Relaxed structures: Hg0.25Mg0.75S0.875Te0.125/GaAs0.5Sb0.5 on InP(110)

Each layer is strained to the substrate's lattice, and an alloy is one quasirandom cell.

A superlattice of the two layers (As16Ga32Hg8Mg24S28Sb16Te4), relaxed in r2SCAN:
128
Lattice="8.3226 0 0 0 11.77 0 0 0 32.7915" pbc="T T T"
Hg 0.021 0.116 0.782
Hg 8.321 5.727 0.81
S 2.072 4.092 1.023
S 6.251 4.082 0.996
Hg 4.153 5.747 1.017
S 2.124 10.237 1.003
S 6.2 10.224 1.049
Mg 4.146 11.65 1.004
Mg 6.255 2.475 2.863
Mg 2.231 8.856 3.049
S 4.127 1.223 3.062
S 0.049 1.274 3.148
Mg 2.083 2.686 3.079
Te 0.017 7.294 3.127
Mg 6.07 8.808 3.101
S 4.122 7.34 3.177
Te 6.203 4.321 4.89
S 2.126 4.193 5.09
Mg 3.946 5.864 5.107
S 2.102 10.186 5.103
S 6.212 10.211 5.113
Mg 0.009 11.521 5.07
Mg 4.145 11.576 5.095
Mg 0.206 5.685 5.312
S 0.098 1.229 7.035
Hg 6.209 2.564 6.977
Mg 6.238 8.641 7.042
S 4.031 1.195 7.091
Mg 2.093 2.7 7.06
S 0.023 7.3 7.114
S 4.13 7.296 7.081
Mg 2.078 8.683 7.08
S 6.139 10.133 9.027
S 2.107 4.075 9.089
S 6.206 4.092 9.091
Hg 8.304 5.573 9.126
Hg 4.165 5.673 9.107
S 2.197 10.116 9.064
Hg 0.025 11.503 9.133
Mg 4.143 11.587 9.077
Mg 6.234 2.491 10.932
S 4.127 1.21 11.109
Mg 2.101 2.681 11.115
Mg 6.055 8.827 11.076
Mg 2.264 8.862 11.122
S 0.039 1.272 11.217
Te 0.021 7.328 11.248
S 4.136 7.307 11.176
Te 6.201 4.245 13.009
S 2.132 4.169 13.114
Mg 3.965 5.805 13.102
S 6.214 10.209 13.099
S 2.112 10.217 13.164
Mg 0.002 11.56 13.196
Mg 4.166 11.613 13.177
Mg 0.195 5.606 13.365
Mg 6.242 8.563 14.95
Mg 2.097 2.758 15.139
S 4.104 7.235 15.128
Mg 2.082 8.738 15.14
S 0.092 1.306 15.185
S 4.081 1.298 15.167
S 0.054 7.243 15.204
Hg 6.234 2.845 15.427
As 2.058 4.48 17.13
Ga 4.102 5.886 17.129
As 2.048 10.435 17.13
Sb 6.268 10.397 17.055
Ga 4.061 0.034 17.158
Ga 0.092 0.136 17.242
Ga 0.054 5.917 17.186
As 6.258 4.611 17.269
As 0.041 1.715 19.194
Sb 4.14 1.691 19.218
Ga 6.344 3.125 19.213
Sb 4.121 7.505 19.193
Ga 6.241 9.026 19.25
Ga 2.08 9.139 19.176
Ga 1.999 3.231 19.261
Sb 0.039 7.513 19.273
Ga 0.005 0.396 21.314
Ga 4.042 5.943 21.3
As 2.041 4.526 21.393
Sb 6.27 4.544 21.415
Sb 2.05 10.544 21.394
Sb 6.279 10.531 21.387
Ga 4.164 0.293 21.456
Ga 0.11 6.05 21.457
As 0.025 1.7 23.435
Sb 4.135 7.483 23.415
Ga 6.36 8.898 23.444
As 4.134 1.702 23.466
Ga 2.074 3.114 23.452
As 0.045 7.48 23.459
Ga 1.981 9.009 23.537
Ga 6.247 3.026 23.552
Ga 4.054 0.182 25.396
Ga 0.007 5.96 25.395
Ga 0.091 0.272 25.463
As 2.052 4.542 25.49
As 6.278 4.537 25.486
Ga 4.163 5.86 25.465
As 2.044 10.535 25.476
Sb 6.263 10.509 25.514
As 0.042 1.71 27.498
Ga 6.354 3.123 27.492
Sb 0.039 7.49 27.534
Sb 4.119 7.481 27.527
Ga 2.079 9.116 27.481
Sb 4.139 1.698 27.553
Ga 1.988 3.223 27.605
Ga 6.24 8.991 27.65
Ga 0.009 0.359 29.566
Ga 4.042 5.959 29.643
As 2.036 4.548 29.745
Sb 6.271 4.572 29.695
Sb 2.06 10.521 29.711
Ga 4.158 0.296 29.771
Ga 0.103 6.094 29.754
Sb 6.271 10.532 29.77
As 0.002 1.724 31.6
Ga 2.13 3.014 31.734
As 4.14 1.591 31.817
Ga 6.177 2.962 31.768
As 0.024 7.515 31.75
Sb 4.165 7.481 31.758
Ga 2.006 8.949 31.848
Ga 6.345 8.946 31.875
